Relaxed point defects in SmBiOS2 (P4/nmm)

Each is one defect in a periodic cell, named by the atoms that it adds and removes. Nearby atoms may have rearranged, and its site needn't be the most stable one. Unless it was free, the lattice is the bulk crystal's, which may come from another functional.

One S vacancy (Bi16O16S31Sm16, charge +2), relaxed in r2SCAN+rVV10:
79
Lattice="7.902 7.902 0 -7.902 7.902 0 0 0 13.9389" pbc="T T T"
O -2.972 2.972 0.031
O -4.924 4.926 0.033
O -1 4.943 0.032
O 2.977 4.943 0.033
O -2.953 6.896 0.031
O 0.988 6.904 0.01
O 4.929 6.897 0.031
O -0.992 8.886 0.009
O 2.968 8.886 0.011
O -2.953 10.875 0.032
O 0.988 10.866 0.009
O -1.001 12.828 0.032
Sm -6.914 8.884 1.081
Sm -2.963 4.934 1.238
Sm 0.988 4.926 1.175
Sm -2.969 8.885 1.175
Sm 0.988 8.885 1.192
Sm 4.946 8.885 1.175
Sm -2.963 12.836 1.238
Sm 0.989 12.843 1.174
S -0.96 2.93 2.586
S -4.961 6.937 2.585
S -0.983 6.908 2.624
S 2.963 6.908 2.625
S -4.961 10.832 2.585
S -0.983 10.862 2.625
S 2.964 10.861 2.624
S -0.96 14.84 2.586
Bi -1.045 3.008 5.085
Bi -4.877 6.86 5.083
Bi -0.965 6.924 5.126
Bi 2.943 6.924 5.126
Bi 6.857 6.862 5.085
Bi -0.965 10.848 5.126
Bi 2.943 10.848 5.125
Bi -4.877 10.912 5.083
S -2.958 4.935 5.486
S 0.993 4.921 5.477
S -6.908 8.887 5.545
S -2.964 8.887 5.477
S 0.993 8.886 5.504
S 4.949 8.886 5.478
S -2.958 12.837 5.486
S 0.993 12.852 5.478
Bi -6.907 8.888 8.199
S -0.972 2.931 8.492
S 2.925 2.926 8.485
S -4.974 6.94 8.486
S -0.997 6.905 8.499
S 2.955 6.906 8.5
S 6.927 6.935 8.494
S -0.998 10.867 8.5
S 2.955 10.866 8.5
Bi -2.956 4.933 8.81
Bi 0.991 4.944 8.83
Bi -2.941 8.885 8.829
Bi 0.991 8.886 8.849
Bi 4.926 8.886 8.831
Bi -2.954 12.842 8.811
Bi 0.99 12.829 8.831
S -2.964 4.934 11.32
S 0.988 4.858 11.336
S -3.039 8.886 11.334
S 5.009 8.886 11.335
S -2.965 12.837 11.321
S 0.988 12.913 11.336
S 0.987 8.886 11.357
Sm -1.057 3.028 12.78
Sm -4.869 6.84 12.781
Sm -0.981 6.915 12.778
Sm 2.958 6.915 12.779
Sm -4.869 10.93 12.782
Sm -0.982 10.857 12.778
Sm 2.958 10.856 12.778
Sm -1.057 14.742 12.78
O -0.984 0.983 13.841
O 0.988 2.953 13.842
O -6.914 6.914 13.842
O -4.941 8.884 13.844

One Sm vacancy (Bi16O16S32Sm15, charge -3), relaxed in r2SCAN+rVV10:
79
Lattice="7.902 7.902 0 -7.902 7.902 0 0 0 13.9389" pbc="T T T"
O -2.98 2.985 0.024
O -4.915 4.922 0.025
O -1.01 4.955 0.025
O 2.986 4.954 0.025
O -2.947 6.891 0.025
O 0.988 6.906 0.011
O 4.922 6.891 0.024
O -0.995 8.889 0.012
O 2.971 8.889 0.011
O -2.947 10.887 0.024
O 0.988 10.872 0.011
O -1.01 12.823 0.025
Sm -2.962 4.937 1.207
Sm 0.989 4.861 1.16
Sm -3.039 8.889 1.16
Sm 0.988 8.889 1.167
Sm 5.015 8.889 1.16
Sm -2.962 12.84 1.206
Sm 0.989 12.917 1.16
S -1.04 3.018 2.608
S 3.02 3.021 2.61
S -4.882 6.855 2.61
S -0.964 6.935 2.618
S 2.945 6.935 2.617
S -0.964 10.842 2.618
S 2.945 10.842 2.617
S -1.04 14.759 2.608
Bi -0.981 2.96 5.065
Bi -4.939 6.915 5.067
Bi -0.985 6.913 5.101
Bi 2.968 6.912 5.101
Bi -4.939 10.863 5.067
Bi -0.986 10.864 5.102
Bi 2.968 10.865 5.101
Bi -0.981 14.818 5.065
S -2.956 4.939 5.547
S 0.993 4.945 5.469
S -6.91 8.889 5.464
S -2.954 8.889 5.468
S 0.995 8.889 5.51
S 4.941 8.889 5.469
S -2.956 12.838 5.547
S 0.993 12.832 5.468
S -0.993 6.914 8.448
S 2.956 6.916 8.448
S -0.993 10.864 8.449
S 2.956 10.863 8.448
S -0.997 2.966 8.49
S 2.961 2.966 8.491
S -4.941 6.91 8.491
S 6.905 6.911 8.49
Bi 0.984 0.987 8.814
Bi -2.967 4.939 8.849
Bi 0.986 4.944 8.816
Bi 4.935 4.938 8.848
Bi -2.961 8.889 8.816
Bi 0.986 8.889 8.849
Bi 4.93 8.889 8.816
Bi 0.985 12.835 8.816
S 0.984 0.987 11.298
S -2.966 4.938 11.338
S 4.937 4.938 11.339
S 0.984 4.991 11.296
S -2.914 8.889 11.296
S 0.984 8.889 11.345
S 4.885 8.889 11.296
S 0.984 12.787 11.295
Sm -0.953 2.928 12.801
Sm -4.972 6.948 12.801
Sm -1.001 6.9 12.803
Sm 2.977 6.9 12.802
Sm 6.949 6.948 12.801
Sm -4.973 10.829 12.801
Sm -1 10.878 12.803
Sm 2.977 10.878 12.801
O 0.988 3.119 13.794
O -4.782 8.889 13.796
O 6.759 8.889 13.796
O 0.988 14.659 13.794

One Sm vacancy (Bi16O16S32Sm15, charge -2, atomic moments summing to 0.8 μB), loosely relaxed in r2SCAN+rVV10:
79
Lattice="7.902 7.902 0 -7.902 7.902 0 0 0 13.9389" pbc="T T T"
O -2.973 2.973 0.02
O -4.927 4.926 0.021
O 2.975 4.95 0.021
O -0.999 4.952 0.023
O -2.952 6.9 0.017
O 0.988 6.907 0.025
O 4.929 6.903 0.02
O -0.994 8.889 0.024
O 2.969 8.889 0.025
O -2.952 10.877 0.017
O 0.988 10.87 0.025
O -0.999 12.826 0.023
Sm -2.964 4.939 1.202
Sm 0.988 4.879 1.188
Sm -3.026 8.889 1.182
Sm 0.987 8.889 1.189
Sm 4.995 8.888 1.188
Sm -2.963 12.838 1.202
Sm 0.988 12.898 1.188
S -1.041 3.013 2.593
S 3.016 3.017 2.595
S -4.886 6.859 2.595
S -0.975 6.922 2.622
S 2.958 6.926 2.622
S 6.861 6.862 2.593
S -0.975 10.856 2.621
S 2.958 10.851 2.622
Bi -0.979 2.956 5.051
Bi -4.941 6.918 5.054
Bi -0.986 6.911 5.117
Bi 2.97 6.913 5.118
Bi -4.94 10.86 5.054
Bi -0.986 10.867 5.117
Bi 2.969 10.865 5.118
Bi -0.979 14.822 5.051
S -2.957 4.938 5.521
S 0.995 4.943 5.463
S -6.909 8.889 5.486
S -2.955 8.889 5.47
S 0.994 8.889 5.503
S 4.944 8.889 5.472
S -2.956 12.84 5.521
S 0.994 12.835 5.463
S -0.996 2.967 8.488
S 2.96 2.968 8.49
S -4.942 6.908 8.49
S -0.995 6.917 8.469
S 2.958 6.917 8.47
S 6.906 6.909 8.487
S -0.995 10.861 8.469
S 2.958 10.862 8.47
Bi 0.985 0.987 8.81
Bi -2.967 4.939 8.834
Bi 0.988 4.937 8.82
Bi 4.936 4.938 8.834
Bi -2.967 8.889 8.817
Bi 0.986 8.889 8.845
Bi 4.939 8.889 8.818
Bi 0.987 12.842 8.82
S 0.981 0.987 11.296
S -2.964 4.937 11.337
S 4.938 4.939 11.337
S 0.985 4.976 11.311
S -2.916 8.889 11.312
S 0.986 8.889 11.346
S 4.891 8.889 11.315
S 0.985 12.803 11.311
Sm 2.95 2.949 12.767
Sm -0.972 2.955 12.766
Sm -4.952 6.927 12.767
Sm -0.992 6.909 12.802
Sm 2.967 6.907 12.802
Sm -0.992 10.869 12.802
Sm 2.967 10.87 12.802
Sm -0.972 14.823 12.766
O 0.987 3.098 13.788
O -4.804 8.889 13.78
O 6.781 8.889 13.787
O 0.987 14.681 13.788

One Bi vacancy (Bi15O16S32Sm16, charge -3), relaxed in r2SCAN+rVV10:
79
Lattice="7.902 7.902 0 -7.902 7.902 0 0 0 13.9389" pbc="T T T"
O 0.988 2.981 0.086
O -4.922 8.89 0.089
O 6.9 8.891 0.086
O 0.988 14.801 0.087
Sm -2.962 4.939 1.14
Sm 4.939 4.939 1.14
Sm 0.989 8.891 1.143
Sm 0.988 0.989 1.215
Sm 0.989 4.956 1.181
Sm -2.947 8.891 1.183
Sm 4.924 8.891 1.18
Sm 0.989 12.825 1.181
S -1.007 2.99 2.644
S 2.991 2.99 2.645
S -4.912 6.89 2.646
S -0.974 6.928 2.622
S 2.957 6.927 2.621
S -0.974 10.855 2.622
S 2.957 10.855 2.621
S -1.007 14.792 2.644
Bi -1 6.91 5.148
Bi 2.973 6.909 5.147
Bi -1 10.874 5.149
Bi 2.974 10.875 5.147
Bi -0.978 2.958 5.174
Bi 2.951 2.959 5.176
Bi -4.95 6.924 5.175
Bi 6.924 6.925 5.175
S -2.956 4.941 5.448
S 0.994 4.952 5.445
S -6.905 8.892 5.385
S -2.954 8.893 5.447
S 0.995 8.893 5.447
S 4.943 8.892 5.445
S -2.956 12.845 5.449
S 0.995 12.833 5.444
S -0.983 2.974 8.402
S 2.951 2.978 8.407
S -4.944 6.912 8.409
S -0.997 6.938 8.439
S 2.965 6.934 8.44
S -0.99 10.858 8.438
S 2.966 10.853 8.438
S -0.982 14.812 8.405
Bi 0.985 4.79 8.825
Bi -2.962 4.94 8.764
Bi 4.939 4.94 8.765
Bi -3.138 8.893 8.827
Bi 0.987 8.894 8.805
Bi 5.115 8.896 8.827
Bi 0.983 12.992 8.827
S -2.966 4.943 11.314
S 0.987 4.932 11.347
S 4.936 4.94 11.314
S -2.978 8.889 11.349
S 0.988 8.891 11.326
S 4.955 8.891 11.347
S 0.985 12.85 11.348
S -6.911 8.89 11.436
Sm -0.923 2.901 12.738
Sm 2.9 2.899 12.739
Sm -1.005 6.899 12.739
Sm 2.982 6.899 12.738
Sm -5.002 6.979 12.74
Sm 6.979 6.978 12.739
Sm -1.004 10.882 12.739
Sm 2.981 10.883 12.738
O -0.979 4.938 13.93
O 2.956 4.937 13.93
O -2.965 6.923 13.931
O 0.989 6.918 13.919
O 4.943 6.923 13.93
O -0.984 8.891 13.921
O 2.963 8.891 13.919
O -2.965 10.858 13.93
O 0.989 10.863 13.919
O 4.943 10.858 13.929
O -0.979 12.843 13.931
O 2.956 12.843 13.931

One Bi vacancy (Bi15O16S32Sm16, charge -2, atomic moments summing to 0.6 μB), loosely relaxed in r2SCAN+rVV10:
79
Lattice="7.902 7.902 0 -7.902 7.902 0 0 0 13.9389" pbc="T T T"
O -0.98 0.989 0.007
O -2.963 2.965 0.003
O 0.988 2.96 0.007
O -4.937 4.937 0.005
O -0.987 4.942 0.004
O 2.965 4.943 0.005
O -6.913 6.921 0.007
O -2.96 6.915 0.005
O 4.939 6.916 0.003
O -4.943 8.891 0.008
O -2.96 10.867 0.004
O -0.986 12.839 0.004
Sm 0.988 0.99 1.197
Sm -2.961 4.94 1.179
Sm 0.989 4.939 1.173
Sm 4.941 4.941 1.178
Sm -2.964 8.891 1.173
Sm 0.989 8.891 1.158
Sm 4.942 8.891 1.171
Sm 0.989 12.843 1.172
S -0.992 2.972 2.628
S 2.974 2.974 2.628
S -4.928 6.907 2.628
S -0.978 6.924 2.619
S 2.961 6.924 2.618
S -0.977 10.859 2.619
S 2.961 10.858 2.618
S -0.992 14.81 2.628
Bi -0.997 6.913 5.146
Bi 2.968 6.914 5.146
Bi -0.997 10.871 5.147
Bi 2.968 10.871 5.146
Bi -0.974 2.954 5.17
Bi 2.947 2.954 5.17
Bi -4.955 6.928 5.17
Bi 6.927 6.928 5.17
S -2.955 4.942 5.444
S 0.996 4.947 5.449
S -6.907 8.892 5.405
S -2.956 8.892 5.45
S -2.955 12.843 5.444
S 0.996 12.837 5.449
S 0.997 8.892 5.454
S 4.946 8.892 5.452
S -0.971 2.96 8.441
S 2.941 2.964 8.439
S -4.96 6.92 8.441
S -0.971 14.825 8.442
S -0.999 6.935 8.451
S 2.965 6.934 8.453
S -0.997 10.853 8.45
S 2.965 10.853 8.451
Bi 0.987 4.804 8.815
Bi -2.962 4.94 8.765
Bi 4.94 4.941 8.765
Bi -3.114 8.892 8.817
Bi 0.987 8.894 8.809
Bi 5.09 8.893 8.817
Bi 0.985 12.977 8.815
S -2.965 4.942 11.323
S 0.988 4.922 11.343
S 4.937 4.94 11.323
S -2.987 8.891 11.344
S 0.987 8.891 11.336
S 4.962 8.891 11.344
S 0.988 12.861 11.343
S 0.989 0.989 11.432
Sm -0.989 2.968 12.743
Sm 2.968 2.969 12.745
Sm -4.934 6.912 12.746
Sm -0.995 6.909 12.744
Sm 2.973 6.908 12.744
Sm 6.913 6.912 12.743
Sm -0.994 10.874 12.744
Sm 2.973 10.874 12.744
O 0.989 6.913 13.93
O -0.989 8.891 13.931
O 2.967 8.891 13.93
O 0.989 10.868 13.93

One interstitial O atom (Bi16O17S32Sm16, charge -2), loosely relaxed in r2SCAN+rVV10:
81
Lattice="7.902 7.902 0 -7.902 7.902 0 0 0 13.9389" pbc="T T T"
O -4.816 8.89 0.035
O -0.872 0.989 0.083
O 1.096 2.967 0.056
O -6.806 6.912 0.056
Sm -2.833 4.903 1.144
Sm -2.833 12.878 1.145
Sm 1.108 4.965 1.167
Sm -2.846 8.89 1.166
Sm 1.079 8.891 1.161
Sm 5.044 8.891 1.203
Sm 1.108 12.817 1.168
Sm -6.741 8.89 1.326
S 3.22 3.254 2.44
S -4.682 6.624 2.44
S -0.907 6.914 2.582
S 3.017 6.955 2.593
S 3.018 10.826 2.593
S -0.908 10.866 2.582
S -0.924 2.972 2.673
S -0.925 14.809 2.673
O -6.026 8.89 3.642
Bi 2.64 2.681 4.779
Bi -5.262 7.198 4.779
Bi 2.882 6.847 5.104
Bi -1.113 6.895 5.098
Bi -1.112 10.887 5.097
Bi 2.882 10.935 5.104
Bi -1.161 2.994 5.21
Bi 6.741 6.885 5.21
S -3.166 8.891 5.417
S 0.788 4.949 5.487
S 4.727 4.879 5.54
S -3.174 5 5.54
S 0.832 8.89 5.494
S 4.724 8.891 5.516
S 0.788 12.833 5.489
S 0.472 0.989 6.11
S 2.83 2.938 8.447
S -5.072 6.941 8.447
S -1.087 6.927 8.468
S 2.874 6.919 8.475
S -1.088 10.854 8.468
S 2.873 10.862 8.475
S -1.112 3.013 8.568
S 6.79 6.866 8.568
Bi 1.009 4.925 8.807
Bi -2.968 4.966 8.811
Bi -2.972 8.89 8.79
Bi 1.004 8.891 8.779
Bi 4.968 8.891 8.821
Bi -2.968 12.816 8.811
Bi 1.009 12.856 8.807
Bi -6.91 8.89 8.913
S 1.059 4.93 11.32
S -2.903 4.95 11.326
S -2.91 8.891 11.304
S 1.052 8.891 11.298
S 5.021 8.891 11.332
S -2.903 12.83 11.326
S 1.059 12.851 11.319
S -6.825 8.89 11.46
Sm -0.893 6.907 12.732
Sm 3.065 6.931 12.735
Sm 3.065 10.85 12.735
Sm -0.893 10.874 12.732
Sm -0.851 2.927 12.804
Sm -4.851 6.921 12.794
Sm -4.851 10.86 12.794
Sm -0.851 14.855 12.804
O -2.861 2.933 13.92
O -4.836 4.902 13.888
O -0.865 4.934 13.913
O 3.066 4.977 13.888
O -2.845 6.908 13.903
O 1.081 6.929 13.905
O 5.041 6.946 13.92
O -0.895 8.891 13.903
O 3.058 8.891 13.931
O -2.846 10.873 13.904
O 1.081 10.853 13.906
O -0.865 12.847 13.913

One interstitial S atom (Bi16O16S33Sm16, charge -2), relaxed in r2SCAN+rVV10:
81
Lattice="7.902 7.902 0 -7.902 7.902 0 0 0 13.9389" pbc="T T T"
O 0.986 2.965 0
O -2.961 6.912 0.002
O 1.004 6.93 -0.001
O -4.937 8.889 0.004
O -2.96 10.867 0.002
O 1.004 10.85 -0.001
O 0.986 14.814 -0.001
O -0.97 8.89 0.069
O 6.899 8.89 0.064
Sm -2.977 4.94 1.153
Sm 1.003 4.937 1.152
Sm 4.925 4.938 1.153
Sm -6.897 8.889 1.203
Sm -2.98 8.889 1.205
Sm 1.005 8.89 1.196
Sm 4.924 8.89 1.194
Sm 1.003 12.843 1.152
S 2.962 3.07 2.445
S -4.939 6.808 2.451
S -1.091 3.059 2.572
S -0.881 6.82 2.576
S 6.81 6.82 2.569
S 2.966 6.922 2.608
S 2.966 10.86 2.607
S -0.881 10.961 2.579
S 0.953 0.989 4.336
S -2.93 8.892 4.352
Bi -4.927 6.992 4.989
Bi -4.927 10.819 4.983
Bi -0.956 2.964 5.064
Bi -1.009 6.919 5.069
Bi 2.972 6.903 5.117
Bi -1.007 10.872 5.073
Bi 2.972 10.891 5.116
Bi -0.953 14.827 5.06
S -2.947 4.934 5.489
S 0.982 4.953 5.482
S 0.982 8.893 5.452
S 4.956 8.893 5.452
S 0.981 12.834 5.483
S -2.949 12.853 5.488
S -4.971 8.912 6.965
S -0.997 2.98 8.439
S -0.982 6.886 8.447
S -0.984 10.886 8.445
S -0.998 14.792 8.441
S 2.958 6.913 8.487
S 2.958 10.86 8.484
Bi 0.948 8.889 8.821
Bi 4.958 8.889 8.817
Bi 0.982 4.918 8.862
Bi -2.977 4.953 8.87
Bi -2.981 12.814 8.872
Bi 0.979 12.849 8.861
Bi -6.865 8.888 8.963
Bi -3.065 8.89 8.963
S 2.966 2.979 9.611
S -4.938 6.895 9.591
S 0.992 8.888 11.329
S 4.931 8.888 11.326
S -2.872 4.833 11.361
S 0.892 5.042 11.356
S 5.031 5.046 11.362
S 0.893 12.738 11.355
S 0.877 0.987 11.5
S -2.848 8.888 11.498
Sm -4.936 6.934 12.74
Sm 2.964 6.929 12.742
Sm -4.936 10.845 12.741
Sm 2.964 10.851 12.741
Sm -0.986 2.949 12.785
Sm -0.988 6.93 12.788
Sm 6.916 6.929 12.786
Sm -0.988 10.849 12.787
O -0.987 4.939 13.937
O 2.964 4.954 13.874
O 4.923 6.93 13.937
O 2.964 8.89 13.937
O 4.924 10.85 13.936
O -0.987 12.84 13.937
O 2.964 12.825 13.874

One interstitial S atom (Bi16O16S33Sm16, charge -1, atomic moments summing to 0.7 μB), relaxed in r2SCAN+rVV10:
81
Lattice="7.902 7.902 0 -7.902 7.902 0 0 0 13.9389" pbc="T T T"
O -0.988 4.94 0.001
O -2.961 6.915 0.003
O 1 6.93 0.005
O 2.961 8.89 0
O 6.907 8.89 0.036
O -2.961 10.866 0.003
O 1 10.851 0.004
O -0.988 12.841 0.001
O -0.979 8.89 0.062
Sm -2.977 4.936 1.156
Sm 0.997 4.938 1.151
Sm 4.925 4.943 1.157
Sm -6.901 8.89 1.19
Sm -2.979 8.89 1.204
Sm 1.002 8.891 1.201
Sm 4.927 8.891 1.184
Sm 0.997 12.843 1.151
S 2.963 3.061 2.442
S -4.939 6.818 2.442
S -1.084 3.055 2.558
S -0.915 6.85 2.586
S 6.818 6.825 2.557
S 2.962 6.921 2.608
S -0.915 10.932 2.587
S 2.962 10.862 2.607
S 0.937 0.988 4.369
S -2.957 8.891 4.55
Bi -0.975 2.963 5.049
Bi 2.927 2.967 4.956
Bi -4.976 6.922 4.955
Bi -0.974 14.825 5.047
Bi -1.006 6.908 5.084
Bi 2.966 6.911 5.114
Bi -1.005 10.879 5.085
Bi 2.964 10.875 5.114
S -2.967 4.938 5.488
S 4.934 4.942 5.488
S 0.973 4.953 5.48
S 0.974 8.892 5.461
S 4.951 8.892 5.451
S 0.972 12.831 5.48
S -4.982 8.896 6.967
S -0.937 2.944 8.429
S -0.986 6.893 8.446
S -0.986 10.884 8.446
S -0.937 14.835 8.428
S 2.973 6.913 8.487
S 2.973 10.865 8.486
Bi 0.96 8.888 8.825
Bi 4.963 8.889 8.82
Bi 0.994 4.933 8.868
Bi -2.972 4.95 8.882
Bi -6.844 8.888 8.941
Bi -2.974 12.826 8.884
Bi 0.993 12.844 8.867
Bi -3.035 8.888 8.973
S 2.998 3.007 9.587
S -4.905 6.87 9.582
S 0.989 8.89 11.33
S 4.939 8.89 11.324
S -2.869 4.833 11.368
S 0.898 5.034 11.357
S 5.033 5.045 11.368
S 0.898 12.746 11.356
S 0.887 0.988 11.458
S -2.843 8.89 11.487
Sm -4.925 6.919 12.739
Sm 2.959 6.932 12.745
Sm 2.959 10.849 12.745
Sm -4.925 10.862 12.74
Sm -0.994 2.96 12.779
Sm -0.984 6.928 12.789
Sm 6.908 6.918 12.779
Sm -0.984 10.853 12.789
O 0.989 2.963 13.92
O 2.962 4.956 13.881
O -6.913 6.916 13.919
O 4.924 6.929 13.934
O -4.936 8.89 13.927
O 4.924 10.852 13.933
O 2.962 12.824 13.88

One interstitial Sm atom (Bi16O16S32Sm17, charge +3), loosely relaxed in r2SCAN+rVV10:
81
Lattice="7.902 7.902 0 -7.902 7.902 0 0 0 13.9389" pbc="T T T"
Sm 0.978 1.033 0.585
Sm -2.971 4.947 1.146
Sm 0.987 4.946 1.116
Sm 4.944 4.944 1.148
Sm -2.966 8.893 1.124
Sm 4.939 8.894 1.122
Sm 0.988 12.847 1.127
Sm 0.988 8.891 1.164
S -0.992 6.877 2.587
S 2.977 6.88 2.586
S -1.003 10.864 2.591
S 2.989 10.863 2.59
S -0.838 2.78 2.723
S -4.986 6.94 2.745
S -5.06 10.693 2.728
S -0.912 14.855 2.738
Sm -6.891 8.744 3.472
Bi -0.942 6.91 5.074
Bi 2.923 6.911 5.073
Bi -0.947 10.814 5.078
Bi 2.928 10.813 5.077
Bi -1.06 2.997 5.363
S -2.952 4.902 5.435
Bi -4.803 6.775 5.421
S 0.991 8.862 5.436
Bi -4.853 10.907 5.373
S -2.966 12.808 5.431
Bi -1.111 14.687 5.411
S 0.991 4.898 5.475
S -2.963 8.865 5.493
S 4.947 8.863 5.486
S 0.993 12.834 5.495
S 0.983 0.993 5.977
S -0.999 6.896 8.408
S 2.953 6.899 8.408
S -0.998 10.86 8.412
S 2.951 10.856 8.411
S -1.001 2.946 8.471
S -4.943 6.901 8.484
S 6.898 6.899 8.479
S -4.946 10.847 8.479
Bi -2.958 4.93 8.819
Bi 4.932 4.931 8.819
Bi 0.986 4.98 8.802
Bi -2.906 8.887 8.812
Bi 0.987 8.885 8.833
Bi 4.878 8.886 8.808
Bi 0.986 12.788 8.814
Bi -6.915 8.887 8.97
S -2.972 4.948 11.312
S 4.942 4.946 11.312
S 0.986 4.981 11.293
S -2.928 8.894 11.305
S 0.987 8.895 11.328
S 4.899 8.894 11.3
S 0.985 12.814 11.308
S 0.985 0.99 11.427
Sm -1.071 3.047 12.631
Sm 3.042 3.043 12.636
Sm 6.85 6.852 12.649
Sm -4.88 6.857 12.652
Sm -0.981 6.932 12.741
Sm 2.955 6.931 12.74
Sm -0.974 10.859 12.745
Sm 2.948 10.86 12.743
O 0.985 3.063 13.73
O 6.829 8.905 13.748
O -4.863 8.905 13.758
O 0.985 14.755 13.778
O -2.967 2.982 13.926
O -4.931 4.946 13.925
O -1.005 4.943 13.925
O 2.979 4.941 13.926
O -2.969 6.907 13.924
O 0.988 6.915 13.925
O 4.943 6.905 13.925
O -0.989 8.892 13.932
O 2.965 8.892 13.931
O -2.961 10.882 13.927
O 0.988 10.868 13.934
O -0.997 12.846 13.926

One interstitial Sm atom (Bi16O16S32Sm17, charge +2, atomic moments summing to 0.7 μB), loosely relaxed in r2SCAN+rVV10:
81
Lattice="7.902 7.902 0 -7.902 7.902 0 0 0 13.9389" pbc="T T T"
Sm 0.98 1.006 0.617
Sm -2.968 4.94 1.15
Sm 0.988 4.934 1.126
Sm -2.97 8.888 1.128
Sm 4.944 8.887 1.128
Sm -2.962 12.839 1.15
Sm 0.988 12.845 1.131
Sm 0.988 8.886 1.167
S -0.995 6.88 2.585
S 2.984 6.883 2.583
S -1.001 10.872 2.586
S 2.99 10.868 2.584
S -0.851 2.803 2.7
S -5.004 6.978 2.711
S -5.039 10.721 2.702
S -0.884 14.897 2.71
Sm -6.888 8.816 3.545
Bi -0.953 6.911 5.082
Bi 2.946 6.914 5.081
Bi -0.956 10.826 5.082
Bi 2.947 10.824 5.081
Bi -1.058 3.013 5.359
Bi -4.838 6.819 5.387
S 0.991 8.865 5.44
Bi -4.859 10.902 5.362
S -2.974 12.805 5.448
Bi -1.079 14.71 5.387
S -2.968 4.915 5.451
S 0.998 4.931 5.469
S -2.973 8.866 5.496
S 4.969 8.866 5.492
S 0.998 12.802 5.477
S 0.915 0.973 6.047
S -1 6.904 8.418
S 2.959 6.906 8.417
S -0.999 10.852 8.419
S 2.958 10.85 8.418
S -0.999 2.961 8.486
S 2.952 2.953 8.485
S -4.948 6.898 8.485
S -1.002 14.792 8.487
Bi -2.961 4.931 8.806
Bi 0.987 4.974 8.791
Bi -2.917 8.883 8.8
Bi 0.99 8.882 8.823
Bi 4.896 8.884 8.796
Bi -2.967 12.831 8.806
Bi 0.988 12.79 8.797
Bi -6.912 8.884 8.968
S -2.969 4.939 11.309
S 4.938 4.937 11.308
S 0.985 4.973 11.289
S -2.931 8.887 11.299
S 0.985 8.888 11.324
S 4.898 8.887 11.295
S 0.985 12.805 11.296
S 0.981 0.985 11.436
Sm -1.061 3.033 12.64
Sm -4.869 10.932 12.643
Sm -1.052 14.749 12.648
Sm -4.878 6.85 12.651
Sm -0.979 6.924 12.742
Sm 2.953 6.924 12.741
Sm -0.976 10.853 12.744
Sm 2.95 10.853 12.742
O 0.986 3.047 13.748
O -4.863 8.893 13.762
O 6.833 8.893 13.755
O 0.986 14.743 13.769
O -2.965 2.975 13.921
O -4.929 4.939 13.922
O -1.002 4.936 13.923
O 2.976 4.936 13.922
O -2.966 6.901 13.92
O 0.987 6.909 13.926
O 4.941 6.899 13.92
O -0.988 8.887 13.931
O 2.964 8.887 13.929
O -2.963 10.876 13.921
O 0.988 10.864 13.931
O -0.998 12.84 13.924

One interstitial Bi atom (Bi17O16S32Sm16, charge +5), loosely relaxed in r2SCAN+rVV10:
81
Lattice="7.902 7.902 0 -7.902 7.902 0 0 0 13.9389" pbc="T T T"
O 2.96 8.92 0.009
O -4.942 8.919 0.097
Sm 0.836 1.062 0.979
Sm -2.814 8.963 0.966
Sm -2.911 4.955 1.051
Sm 0.956 4.984 1.095
Sm 4.965 4.983 1.094
Sm 0.962 8.885 1.09
Sm 4.959 8.886 1.091
Sm 0.928 12.858 1.051
S -0.996 2.994 2.544
S 2.962 6.981 2.535
S -0.987 10.894 2.54
S -1.107 6.964 2.594
S -0.882 14.866 2.589
S 2.964 3.047 2.831
S 2.958 11.452 2.902
S -4.942 5.631 3.08
Bi -4.919 8.55 3.525
Bi -0.95 2.938 5.018
Bi 2.956 6.995 5.009
Bi -1.03 10.845 5.014
Bi -1.012 6.922 5.086
Bi -0.968 14.827 5.079
S 0.974 5.045 5.427
S 4.971 5.036 5.424
S -6.704 8.883 5.439
S -3.137 8.902 5.445
S 0.909 8.89 5.351
S 5.045 8.884 5.36
Bi 2.955 10.769 5.559
Bi 2.954 3.32 5.69
S -2.918 4.786 5.797
S 0.974 12.682 5.817
Bi -4.944 6.466 6.01
S -0.945 2.927 8.427
S -1.042 6.938 8.428
S 2.95 6.926 8.361
S -1.053 10.831 8.421
S -0.953 14.835 8.434
S 2.951 3.031 8.458
S 2.957 10.87 8.476
S -4.952 6.798 8.641
Bi 0.966 5.012 8.824
Bi 4.946 5.01 8.822
Bi 0.985 8.869 8.793
Bi 4.929 8.866 8.799
Bi 0.933 1.008 8.869
Bi -2.865 4.865 8.941
Bi -2.923 8.91 8.876
Bi 0.874 12.766 8.947
S 1.002 1.015 11.336
S 1.004 4.962 11.299
S 4.913 4.962 11.299
S -2.988 8.914 11.34
S 1.003 8.906 11.276
S 4.913 8.907 11.281
S -2.978 4.957 11.403
S 0.994 12.861 11.408
Sm -1.022 3.012 12.634
Sm -0.969 6.916 12.633
Sm 6.889 6.918 12.636
Sm -0.958 10.917 12.63
Sm 2.96 3.001 12.735
Sm 2.96 6.94 12.715
Sm 2.958 10.885 12.731
Sm -4.943 6.945 12.76
O -0.964 4.968 13.843
O -0.937 8.915 13.779
O 6.861 8.916 13.786
O -2.937 10.917 13.847
O -1.017 12.871 13.841
O -2.963 2.967 13.903
O 0.957 3.013 13.852
O -4.944 4.969 13.917
O 2.96 4.951 13.934
O 0.974 6.937 13.875
O 4.946 6.937 13.874
O -6.943 6.958 13.891
O -2.941 6.955 13.887
O 0.981 10.868 13.904
